Relaxed structures from a DFT study of these cases:
- a regular Si-Si bond with added S near the interface of SiO2 on Si(001) (model 3)
- a regular Si-Si bond near the interface of SiO2 on Si(001) (model 3)

They can include metastable forms and reference structures, such as a clean host or a free molecule. Learned potentials proposed many of the starting structures, and made any amorphous part.

A periodic cell (H6O69SSi133, charge -2), relaxed in r2SCAN:
209
Lattice="10.8886 0 0 0 10.8886 0 0.5359 0.1607 30.0152" pbc="T T T"
O 2.836 8.194 0.154
O 8.343 2.702 0.259
Si 1.685 7.108 0.647
Si 4.432 4.111 0.669
Si 3.956 9.311 0.659
Si 1.319 1.302 0.752
Si 7.275 1.564 0.813
Si 7.488 7.383 0.821
Si 9.171 9.099 0.797
Si 9.449 3.766 0.884
Si 2.848 5.413 1.873
Si 2.861 0.037 1.99
Si 8.359 5.519 2.007
Si 0.122 8.213 2.007
Si 5.602 8.218 1.973
Si 5.709 2.779 2.087
Si 8.325 10.846 2.131
Si 0.062 2.608 2.212
Si 1.517 4.084 3.345
Si 4.247 6.77 3.292
Si 4.254 1.393 3.355
Si 7.014 4.173 3.436
Si 9.748 6.795 3.415
Si 1.493 9.575 3.377
Si 6.866 9.571 3.445
Si 9.649 1.266 3.562
Si 2.886 2.746 4.705
Si 5.586 5.482 4.742
Si 2.886 8.162 4.651
Si 8.312 8.175 4.7
Si 5.559 0.053 4.783
Si 8.318 2.749 4.779
Si 0.198 5.433 4.755
Si 0.182 10.851 4.834
Si 1.535 1.389 6.11
Si 6.944 1.404 6.13
Si 4.236 4.104 6.09
Si 9.71 4.081 6.118
Si 1.556 6.823 6.08
Si 6.965 6.836 6.101
Si 4.204 9.525 6.081
Si 9.669 9.495 6.121
Si 8.33 5.449 7.431
Si 2.898 5.471 7.446
Si 0.16 8.146 7.437
Si 5.595 8.2 7.438
Si 2.869 10.894 7.44
Si 8.337 10.912 7.435
Si 0.174 2.734 7.47
Si 5.588 2.761 7.455
Si 4.226 1.387 8.783
Si 9.682 1.382 8.829
Si 1.538 4.106 8.808
Si 6.972 4.102 8.814
Si 4.25 6.835 8.824
Si 9.697 6.788 8.802
Si 1.501 9.533 8.795
Si 6.976 9.558 8.786
Si 5.621 0.061 10.094
Si 2.899 2.752 10.148
Si 8.319 8.155 10.108
Si 8.32 2.751 10.182
Si 11.058 5.439 10.158
Si 5.623 5.465 10.163
Si 2.871 8.202 10.154
Si 11.046 10.892 10.154
Si 4.288 9.598 11.439
Si 1.544 1.379 11.487
Si 6.904 1.413 11.531
Si 4.266 4.104 11.528
Si 9.698 4.105 11.548
Si 1.528 6.8 11.517
Si 6.992 6.813 11.53
Si 9.654 9.511 11.469
Si 3.009 0.099 12.802
Si 11.066 2.705 12.845
Si 5.588 8.209 12.789
Si 11.006 8.154 12.816
Si 8.219 10.825 12.769
Si 2.924 5.465 12.871
Si 8.355 5.48 12.925
Si 5.596 2.795 12.961
Si 1.642 9.508 13.945
Si 9.566 1.298 14.046
Si 1.568 4.075 14.2
Si 4.283 6.898 14.209
Si 6.88 9.522 14.226
Si 6.995 4.152 14.344
Si 9.681 6.867 14.322
Si 4.233 1.456 14.369
Si 0.298 10.925 15.127
Si 8.377 2.637 15.545
Si 11.09 5.428 15.539
Si 2.801 8.195 15.504
Si 5.747 5.726 15.646
Si 8.202 8.187 15.648
Si 5.59 10.893 15.641
Si 3.03 3.008 15.742
O 1.095 1.278 15.851
Si 10.062 3.725 16.751
S 11.168 9.673 16.838
Si 7.244 1.107 16.942
Si 4.154 4.672 16.871
Si 1.7 6.609 16.9
Si 4.043 9.602 16.874
Si 0.814 2.162 17.2
O 2.346 2.707 17.288
Si 6.915 7.035 17.265
Si 9.148 9.501 17.27
O 2.961 5.681 17.433
H 3.181 10.554 17.635
O 8.305 10.875 17.563
H 9.599 4.083 18.095
O 6.617 1.95 18.203
O 4.923 4.037 18.174
O 0.876 7.151 18.228
Si 5.383 8.459 18.385
O 11.215 1.327 18.51
O 9.366 8.605 18.648
Si 6.188 3.35 18.887
O 7.467 4.344 18.979
Si 10.447 7.454 19.116
Si 7.933 5.893 19.177
O 9.56 6.097 19.182
O 5.974 9.744 19.265
O 4.754 7.454 19.547
Si 10.89 1.174 20.078
O 9.297 1.086 20.446
O 5.728 3.05 20.395
O 11.002 7.977 20.553
O 0.646 10.655 20.607
O 7.588 6.287 20.737
Si 5.63 10.323 20.739
O 4.625 0.698 20.801
O 0.602 2.483 20.789
O 3.179 2.841 21.118
Si 4.524 7.599 21.146
Si 4.657 2.246 21.277
O 1.537 4.883 21.439
Si 10.911 9.366 21.381
O 7.015 10.825 21.387
O 2.991 7.19 21.466
Si 8.577 0.203 21.613
O 4.893 9.127 21.564
Si 1.71 3.263 21.65
O 9.346 9.671 21.688
O 5.441 6.623 22.049
Si 6.944 6.058 22.202
Si 2.281 6.017 22.324
O 6.938 4.492 22.643
O 5.196 2.429 22.799
O 0.804 9.172 22.782
O 8.728 0.964 23.028
O 3.42 5.201 23.136
O 1.443 2.808 23.175
O 1.302 6.674 23.424
O 7.673 6.899 23.385
Si 6.173 3.435 23.616
H 1.896 3.25 23.901
Si 0.644 8.055 23.942
O 9.983 7.759 24.202
Si 8.109 1.186 24.499
O 7.198 2.526 24.47
O 5.301 4.303 24.667
Si 3.901 5.097 24.666
Si 8.575 7.188 24.701
O 7.226 10.766 24.925
O 4.072 6.562 25.312
O 1.323 8.579 25.293
O 2.725 4.217 25.358
O 9.352 1.435 25.502
O 8.776 5.796 25.517
O 7.948 8.324 25.682
O 5.443 8.825 25.746
H 2.813 10.55 25.822
Si 6.899 9.536 25.946
O 0.775 2.678 26.211
Si 4.548 7.643 26.429
Si 2.126 9.406 26.433
Si 10.163 2.218 26.661
Si 2.052 3.555 26.673
O 9.355 3.592 26.989
Si 8.999 5.179 27.005
O 3.235 8.367 27.042
O 3.159 2.601 27.352
O 5.328 4.135 27.428
O 6.958 10.174 27.437
O 5.4 6.812 27.535
O 1.092 9.953 27.547
O 1.663 4.762 27.656
O 10.223 6.006 27.698
O 5.408 1.428 27.754
O 7.622 5.378 27.817
O 10.333 1.158 27.875
Si 4.609 2.804 28.041
Si 6.042 5.434 28.119
Si 6.182 0.215 28.527
Si 0.597 5.521 28.611
Si 11.042 10.763 28.598
O 9.955 9.739 29.224
O 1.391 6.728 29.325
O 5.123 10.168 29.313
H 7.735 7.296 29.401
O 7.238 0.92 29.512
O 4.46 3.106 29.619
O 10.907 4.442 29.645
O 5.792 5.348 29.717
H 2.383 2.435 29.805
O 1.018 0.376 29.853

A periodic cell (H6O69SSi133, charge -1, net moment 1 μB), relaxed in r2SCAN:
209
Lattice="10.8886 0 0 0 10.8886 0 0.5359 0.1607 30.0152" pbc="T T T"
O 2.836 8.195 0.152
O 8.342 2.704 0.254
Si 4.43 4.112 0.647
Si 1.683 7.106 0.626
Si 3.957 9.314 0.639
Si 1.312 1.297 0.729
Si 7.273 1.562 0.792
Si 7.482 7.381 0.796
Si 9.168 9.099 0.775
Si 9.449 3.772 0.864
Si 2.847 5.414 1.859
Si 2.859 0.04 1.974
Si 8.352 5.522 1.993
Si 0.121 8.212 1.991
Si 5.602 8.217 1.959
Si 5.705 2.777 2.07
Si 8.326 10.847 2.115
Si 0.066 2.615 2.195
Si 4.253 1.393 3.34
Si 1.516 4.089 3.334
Si 4.248 6.769 3.278
Si 7.01 4.17 3.42
Si 9.745 6.795 3.399
Si 1.491 9.577 3.36
Si 6.867 9.571 3.429
Si 9.654 1.268 3.542
Si 2.885 8.163 4.643
Si 2.886 2.747 4.699
Si 0.196 5.438 4.748
Si 5.586 5.479 4.733
Si 8.311 8.175 4.698
Si 5.56 0.052 4.774
Si 8.32 2.747 4.77
Si 0.183 10.854 4.824
Si 1.535 1.389 6.102
Si 6.945 1.403 6.121
Si 4.237 4.104 6.084
Si 9.71 4.083 6.11
Si 1.554 6.825 6.073
Si 6.963 6.833 6.092
Si 4.205 9.526 6.072
Si 9.671 9.499 6.113
Si 8.329 5.45 7.431
Si 2.897 5.473 7.444
Si 0.161 8.149 7.438
Si 5.594 8.198 7.435
Si 2.87 10.895 7.439
Si 8.337 10.912 7.435
Si 0.174 2.734 7.467
Si 5.591 2.76 7.454
Si 4.229 1.386 8.782
Si 9.684 1.382 8.828
Si 1.538 4.106 8.806
Si 6.971 4.103 8.814
Si 4.251 6.834 8.822
Si 9.698 6.79 8.8
Si 1.503 9.535 8.796
Si 6.975 9.556 8.783
Si 5.622 0.059 10.099
Si 8.319 8.156 10.114
Si 2.901 2.752 10.153
Si 8.321 2.751 10.188
Si 11.059 5.44 10.162
Si 5.623 5.465 10.169
Si 2.872 8.202 10.16
Si 11.048 10.894 10.161
Si 4.291 9.596 11.447
Si 1.546 1.381 11.495
Si 6.905 1.411 11.535
Si 4.266 4.106 11.536
Si 1.527 6.802 11.521
Si 6.991 6.814 11.535
Si 9.655 9.513 11.474
Si 9.701 4.106 11.554
Si 3.01 0.097 12.816
Si 5.591 8.209 12.805
Si 11.005 8.154 12.829
Si 8.22 10.826 12.785
Si 11.067 2.707 12.86
Si 2.922 5.468 12.885
Si 8.357 5.48 12.939
Si 5.598 2.795 12.973
Si 1.64 9.508 13.958
Si 9.567 1.301 14.06
Si 1.565 4.08 14.216
Si 4.287 6.895 14.224
Si 6.883 9.522 14.242
Si 9.681 6.868 14.337
Si 4.239 1.454 14.382
Si 6.995 4.152 14.357
Si 0.299 10.927 15.146
Si 2.802 8.194 15.521
Si 8.377 2.639 15.567
Si 11.088 5.429 15.561
Si 5.747 5.724 15.666
Si 8.203 8.188 15.666
Si 5.592 10.892 15.66
Si 3.031 3.007 15.757
O 1.096 1.283 15.858
Si 10.066 3.722 16.774
S 11.171 9.665 16.844
Si 4.153 4.669 16.89
Si 1.7 6.612 16.921
Si 4.042 9.604 16.89
Si 7.244 1.107 16.962
Si 0.817 2.156 17.216
O 2.349 2.705 17.298
Si 6.915 7.036 17.279
Si 9.151 9.502 17.288
O 2.96 5.68 17.443
H 3.176 10.561 17.639
O 8.312 10.878 17.57
H 9.602 4.079 18.117
O 6.613 1.947 18.217
O 4.923 4.031 18.185
O 0.877 7.158 18.241
Si 5.383 8.463 18.4
O 11.216 1.31 18.512
O 9.368 8.606 18.66
Si 6.189 3.349 18.904
O 7.469 4.342 18.973
Si 10.447 7.454 19.135
Si 7.935 5.888 19.187
O 9.56 6.097 19.182
O 5.974 9.75 19.268
O 4.756 7.453 19.553
Si 10.892 1.17 20.085
O 9.298 1.081 20.445
O 5.731 3.056 20.41
O 10.999 7.976 20.569
O 0.649 10.652 20.616
O 7.585 6.283 20.739
Si 5.63 10.328 20.747
O 4.627 0.703 20.803
O 0.604 2.488 20.777
O 3.178 2.842 21.119
Si 4.522 7.601 21.154
Si 4.655 2.249 21.288
O 1.536 4.886 21.432
Si 10.914 9.368 21.397
O 7.018 10.824 21.39
O 2.989 7.192 21.466
Si 8.579 0.205 21.619
Si 1.708 3.267 21.647
O 4.891 9.131 21.565
O 9.35 9.674 21.701
O 5.441 6.627 22.054
Si 6.942 6.058 22.208
Si 2.28 6.016 22.322
O 6.936 4.492 22.648
O 5.192 2.43 22.81
O 0.809 9.172 22.794
O 8.728 0.978 23.026
O 3.422 5.199 23.128
O 1.432 2.81 23.169
O 1.306 6.67 23.427
O 7.678 6.903 23.381
Si 6.173 3.437 23.623
H 1.888 3.247 23.896
Si 0.649 8.05 23.949
O 9.988 7.754 24.21
Si 8.107 1.188 24.498
O 7.196 2.528 24.479
O 5.301 4.309 24.672
Si 3.899 5.099 24.659
Si 8.577 7.186 24.698
O 7.227 10.764 24.916
O 2.723 4.216 25.348
O 4.063 6.563 25.309
O 1.327 8.571 25.302
O 9.348 1.429 25.505
O 8.768 5.79 25.512
O 7.949 8.32 25.681
O 5.443 8.824 25.733
H 2.814 10.553 25.819
Si 6.9 9.533 25.932
O 0.773 2.675 26.204
Si 4.549 7.644 26.419
Si 2.133 9.407 26.431
Si 10.162 2.216 26.655
Si 2.051 3.552 26.659
O 9.357 3.589 26.992
Si 8.996 5.176 26.996
O 3.244 8.373 27.046
O 3.157 2.598 27.342
O 5.328 4.135 27.423
O 6.958 10.17 27.426
O 5.405 6.814 27.525
O 1.667 4.759 27.648
O 1.103 9.954 27.552
O 5.41 1.43 27.745
O 10.22 6.007 27.688
O 7.625 5.374 27.82
O 10.337 1.161 27.876
Si 4.606 2.804 28.027
Si 6.043 5.436 28.105
Si 6.183 0.215 28.506
Si 0.598 5.522 28.59
Si 11.038 10.759 28.587
O 9.946 9.731 29.205
O 1.389 6.732 29.31
O 5.124 10.172 29.302
H 7.733 7.299 29.377
O 7.24 0.914 29.499
O 4.453 3.104 29.609
O 10.912 4.45 29.637
O 5.788 5.352 29.707
H 2.371 2.414 29.765
O 0.992 0.359 29.869

A periodic cell (H6O69SSi133), relaxed in r2SCAN:
209
Lattice="10.8886 0 0 0 10.8886 0 0.5359 0.1607 30.0152" pbc="T T T"
O 2.836 8.2 0.137
O 8.339 2.714 0.237
Si 4.424 4.113 0.623
Si 1.679 7.114 0.596
Si 3.955 9.322 0.612
Si 1.307 1.298 0.696
Si 9.168 9.103 0.747
Si 7.273 1.568 0.763
Si 9.448 3.785 0.832
Si 7.48 7.386 0.762
Si 2.846 5.422 1.833
Si 2.863 0.051 1.945
Si 5.605 8.223 1.929
Si 5.707 2.784 2.045
Si 8.35 5.532 1.965
Si 0.125 8.223 1.968
Si 8.333 10.857 2.088
Si 0.073 2.632 2.162
Si 4.253 6.775 3.247
Si 4.26 1.397 3.311
Si 1.519 4.1 3.308
Si 1.501 9.589 3.33
Si 7.015 4.176 3.39
Si 9.749 6.803 3.367
Si 6.873 9.578 3.396
Si 9.666 1.281 3.508
Si 2.894 8.173 4.622
Si 5.571 0.06 4.748
Si 2.894 2.755 4.672
Si 8.333 2.759 4.748
Si 0.201 5.451 4.725
Si 5.595 5.488 4.708
Si 8.319 8.185 4.676
Si 0.2 10.873 4.796
Si 1.562 6.834 6.049
Si 4.22 9.537 6.049
Si 1.547 1.407 6.084
Si 6.959 1.409 6.092
Si 4.249 4.109 6.052
Si 9.719 4.101 6.091
Si 6.972 6.84 6.068
Si 9.696 9.512 6.075
Si 8.372 0.039 7.401
Si 5.604 2.77 7.433
Si 2.908 5.476 7.42
Si 8.34 5.468 7.426
Si 0.175 8.161 7.422
Si 5.614 8.21 7.421
Si 2.883 10.907 7.423
Si 0.191 2.762 7.459
Si 7.024 9.569 8.744
Si 4.244 1.398 8.762
Si 9.707 1.396 8.806
Si 1.548 4.137 8.809
Si 6.981 4.112 8.797
Si 4.266 6.83 8.789
Si 9.713 6.811 8.796
Si 1.516 9.545 8.778
Si 5.685 0.079 10.046
Si 2.905 2.758 10.148
Si 2.89 8.195 10.133
Si 8.346 8.183 10.129
Si 8.344 2.764 10.171
Si 0.187 5.485 10.187
Si 5.634 5.477 10.156
Si 11.066 10.909 10.15
Si 4.388 9.555 11.339
Si 1.579 1.357 11.495
Si 6.938 1.421 11.517
Si 4.271 4.12 11.517
Si 9.716 4.115 11.547
Si 7.013 6.816 11.524
Si 9.684 9.55 11.495
Si 1.535 6.868 11.561
Si 3.146 10.937 12.689
Si 5.612 8.198 12.799
Si 8.227 10.842 12.812
Si 11.063 2.689 12.852
Si 5.629 2.819 12.939
Si 2.92 5.473 12.88
Si 8.372 5.497 12.94
Si 11.049 8.268 12.918
Si 1.815 9.573 13.996
Si 9.481 1.409 14.089
Si 1.535 4.079 14.187
Si 4.279 6.896 14.218
Si 6.883 9.52 14.249
Si 4.285 1.429 14.286
Si 6.954 4.209 14.348
Si 9.684 6.907 14.324
O 1.402 0.164 14.649
Si 11.073 5.451 15.528
Si 10.979 0.492 15.564
Si 8.303 2.742 15.591
Si 2.836 8.171 15.569
Si 2.971 2.887 15.657
Si 5.662 5.697 15.684
Si 8.17 8.158 15.677
Si 5.592 10.903 15.652
Si 10.015 3.819 16.785
S 11.145 9.66 16.769
Si 4.059 4.559 16.868
Si 1.673 6.578 16.927
Si 4.057 9.62 16.911
Si 7.234 1.127 16.965
O 2.176 2.233 16.977
Si 0.555 2.041 17.17
Si 6.864 7.012 17.285
Si 9.129 9.485 17.282
O 2.857 5.546 17.446
O 8.332 10.897 17.517
H 3.156 10.567 17.627
O 4.859 3.917 18.137
H 9.545 4.216 18.108
O 0.822 7.154 18.215
O 6.614 1.912 18.257
Si 5.375 8.471 18.43
O 11.065 1.373 18.597
O 9.342 8.613 18.657
Si 6.138 3.315 18.913
O 7.393 4.341 18.973
Si 10.41 7.454 19.142
Si 7.884 5.881 19.197
O 9.508 6.109 19.203
O 5.989 9.728 19.32
O 4.708 7.45 19.547
Si 10.787 1.179 20.162
O 5.649 3.06 20.411
O 9.193 1.056 20.498
O 10.979 7.978 20.563
O 0.575 10.661 20.646
O 7.529 6.283 20.739
O 4.596 0.692 20.802
Si 5.587 10.307 20.79
O 0.498 2.475 20.886
O 3.101 2.798 21.128
Si 4.46 7.585 21.152
Si 4.591 2.234 21.298
O 2.93 7.157 21.445
Si 10.869 9.357 21.414
O 1.48 4.857 21.466
O 6.95 10.778 21.498
O 4.803 9.116 21.57
Si 8.519 0.158 21.678
Si 1.649 3.241 21.702
O 9.297 9.629 21.72
O 5.388 6.618 22.049
Si 6.887 6.048 22.208
Si 2.239 5.994 22.332
O 6.891 4.479 22.631
O 5.14 2.425 22.814
O 0.778 9.156 22.801
O 8.728 0.933 23.073
O 3.399 5.186 23.123
O 1.425 2.799 23.235
O 1.289 6.659 23.45
O 7.617 6.891 23.384
Si 6.137 3.426 23.616
H 1.903 3.25 23.939
Si 0.61 8.034 23.954
O 9.946 7.728 24.178
Si 8.079 1.183 24.523
O 7.168 2.52 24.465
O 5.281 4.306 24.671
Si 3.88 5.096 24.652
Si 8.538 7.174 24.685
O 7.189 10.766 24.934
O 2.707 4.212 25.345
O 4.043 6.562 25.3
O 1.257 8.556 25.323
O 9.308 1.434 25.543
O 8.738 5.779 25.501
O 7.925 8.311 25.674
O 5.418 8.825 25.735
H 2.784 10.53 25.765
Si 6.878 9.522 25.931
O 0.751 2.682 26.22
Si 4.52 7.644 26.41
Si 2.104 9.403 26.411
Si 10.14 2.227 26.671
Si 2.037 3.553 26.656
O 9.337 3.6 27.012
Si 8.979 5.185 26.988
O 3.212 8.371 27.034
O 3.147 2.599 27.337
O 5.323 4.139 27.416
O 6.952 10.151 27.43
O 5.375 6.819 27.524
O 1.106 9.983 27.547
O 1.669 4.771 27.641
O 5.412 1.436 27.725
O 10.209 6.021 27.668
O 7.614 5.398 27.821
O 10.325 1.18 27.901
Si 4.601 2.805 28.008
Si 6.029 5.446 28.091
Si 6.179 0.218 28.484
Si 0.591 5.538 28.561
Si 11.029 10.767 28.578
O 9.938 9.725 29.181
O 1.375 6.75 29.289
H 7.738 7.31 29.343
O 5.111 10.188 29.283
O 7.236 0.914 29.483
O 4.449 3.098 29.597
O 10.911 4.467 29.616
H 2.356 2.393 29.707
O 5.779 5.359 29.698
O 0.965 0.342 29.886

A periodic cell (H6O69SSi133), relaxed in r2SCAN:
209
Lattice="10.8886 0 0 0 10.8886 0 0.5359 0.1607 30.0152" pbc="T T T"
O 2.832 8.204 0.136
O 8.337 2.716 0.236
Si 4.422 4.12 0.615
Si 1.677 7.115 0.593
Si 3.954 9.326 0.608
Si 1.302 1.303 0.696
Si 9.164 9.106 0.74
Si 7.269 1.569 0.759
Si 9.446 3.786 0.832
Si 7.473 7.388 0.76
Si 2.841 5.423 1.832
Si 2.854 0.052 1.946
Si 5.598 8.224 1.931
Si 5.699 2.785 2.04
Si 8.342 5.533 1.965
Si 0.117 8.221 1.963
Si 8.324 10.857 2.086
Si 0.065 2.631 2.166
Si 4.244 6.776 3.249
Si 4.249 1.401 3.313
Si 1.511 4.102 3.309
Si 1.487 9.587 3.33
Si 7.004 4.175 3.39
Si 9.739 6.805 3.37
Si 6.864 9.579 3.399
Si 9.655 1.279 3.51
Si 2.88 8.172 4.623
Si 2.882 2.756 4.679
Si 0.189 5.45 4.728
Si 5.583 5.485 4.711
Si 8.306 8.184 4.683
Si 5.557 0.059 4.752
Si 8.319 2.754 4.75
Si 0.18 10.865 4.802
Si 1.531 1.397 6.082
Si 6.942 1.409 6.1
Si 4.235 4.113 6.065
Si 9.706 4.095 6.091
Si 1.547 6.836 6.055
Si 6.956 6.838 6.073
Si 4.202 9.536 6.052
Si 9.669 9.512 6.094
Si 5.589 2.768 7.444
Si 2.893 5.482 7.434
Si 8.324 5.459 7.424
Si 0.158 8.162 7.431
Si 5.59 8.204 7.426
Si 2.867 10.905 7.43
Si 8.333 10.922 7.429
Si 0.17 2.743 7.458
Si 4.228 1.393 8.774
Si 9.682 1.39 8.822
Si 1.535 4.115 8.797
Si 6.966 4.113 8.808
Si 4.248 6.84 8.815
Si 9.695 6.799 8.792
Si 1.5 9.546 8.79
Si 6.97 9.563 8.774
Si 5.62 0.065 10.101
Si 8.315 8.164 10.119
Si 2.899 2.761 10.155
Si 8.317 2.759 10.192
Si 11.056 5.45 10.163
Si 5.618 5.474 10.172
Si 2.869 8.209 10.164
Si 11.046 10.905 10.166
Si 1.545 1.39 11.5
Si 6.902 1.417 11.537
Si 4.262 4.116 11.541
Si 1.521 6.811 11.525
Si 6.987 6.822 11.54
Si 9.651 9.523 11.478
Si 4.289 9.602 11.451
Si 9.699 4.115 11.556
Si 3.008 0.105 12.827
Si 5.589 8.217 12.817
Si 11.001 8.162 12.841
Si 8.216 10.836 12.797
Si 11.066 2.718 12.871
Si 2.917 5.479 12.898
Si 5.597 2.803 12.982
Si 8.355 5.489 12.95
Si 1.638 9.516 13.966
Si 9.565 1.312 14.069
Si 1.56 4.092 14.229
Si 4.286 6.902 14.236
Si 9.678 6.876 14.349
Si 6.881 9.53 14.253
Si 4.239 1.461 14.391
Si 6.993 4.16 14.367
Si 0.298 10.935 15.157
Si 2.799 8.202 15.532
Si 8.377 2.649 15.581
Si 11.083 5.438 15.578
Si 5.746 5.731 15.678
Si 8.198 8.195 15.679
Si 5.59 10.9 15.671
Si 3.029 3.015 15.77
O 1.093 1.296 15.858
Si 10.066 3.728 16.792
S 11.169 9.663 16.839
Si 4.151 4.676 16.902
Si 1.697 6.621 16.935
Si 4.036 9.615 16.899
Si 7.242 1.115 16.974
Si 0.817 2.158 17.227
O 2.348 2.709 17.304
Si 6.912 7.043 17.288
Si 9.149 9.509 17.3
O 2.958 5.688 17.448
H 3.167 10.576 17.637
O 8.315 10.889 17.572
H 9.601 4.083 18.134
O 6.609 1.955 18.222
O 4.922 4.037 18.19
O 0.874 7.171 18.249
Si 5.378 8.472 18.407
O 11.214 1.3 18.509
O 9.367 8.615 18.667
Si 6.187 3.356 18.915
O 7.467 4.349 18.97
Si 10.445 7.462 19.149
Si 7.935 5.893 19.194
O 9.559 6.104 19.179
O 5.971 9.759 19.266
O 4.747 7.459 19.547
Si 10.89 1.17 20.087
O 9.295 1.079 20.434
O 5.728 3.063 20.417
O 10.995 7.983 20.58
O 0.651 10.657 20.62
O 7.581 6.293 20.738
O 4.627 0.709 20.803
O 0.599 2.496 20.762
Si 5.628 10.333 20.751
O 3.172 2.846 21.111
Si 4.512 7.606 21.151
Si 4.648 2.254 21.292
O 1.529 4.893 21.414
Si 10.916 9.377 21.41
O 7.018 10.824 21.388
O 2.977 7.202 21.456
Si 8.577 0.213 21.617
Si 1.701 3.274 21.635
O 4.888 9.133 21.561
O 9.353 9.685 21.712
O 5.429 6.623 22.041
Si 6.931 6.061 22.204
Si 2.272 6.021 22.309
O 6.934 4.495 22.64
O 5.184 2.437 22.813
O 0.815 9.178 22.803
O 8.723 1.003 23.014
O 3.417 5.201 23.109
O 1.419 2.82 23.157
O 1.302 6.668 23.42
O 7.657 6.914 23.376
Si 6.168 3.445 23.62
H 1.882 3.254 23.881
Si 0.642 8.045 23.946
O 9.979 7.749 24.187
Si 8.101 1.199 24.487
O 7.189 2.538 24.482
Si 3.894 5.109 24.64
O 5.299 4.327 24.663
Si 8.568 7.191 24.683
O 7.225 10.77 24.895
O 2.72 4.223 25.329
O 4.051 6.575 25.29
O 1.305 8.551 25.314
O 9.342 1.432 25.499
O 8.755 5.791 25.495
O 7.95 8.326 25.672
O 5.442 8.832 25.71
H 2.794 10.549 25.777
Si 6.899 9.538 25.908
O 0.767 2.685 26.188
Si 4.545 7.655 26.396
Si 2.127 9.408 26.412
Si 10.157 2.225 26.64
Si 2.046 3.559 26.636
O 9.352 3.596 26.985
Si 8.988 5.181 26.977
O 3.248 8.389 27.034
O 3.149 2.604 27.324
O 5.322 4.143 27.407
O 6.955 10.175 27.405
O 5.401 6.824 27.505
O 1.113 9.968 27.546
O 1.667 4.766 27.63
O 5.407 1.44 27.724
O 10.212 6.016 27.668
O 7.623 5.382 27.813
O 10.338 1.175 27.868
Si 4.6 2.811 28.001
Si 6.038 5.447 28.08
Si 6.181 0.223 28.475
Si 0.595 5.533 28.558
Si 11.034 10.767 28.565
O 9.937 9.734 29.176
O 1.382 6.746 29.283
H 7.727 7.31 29.341
O 5.122 10.184 29.279
O 7.239 0.917 29.475
O 4.444 3.108 29.589
O 10.915 4.466 29.619
H 2.357 2.408 29.718
O 5.779 5.364 29.687
O 0.967 0.354 29.871
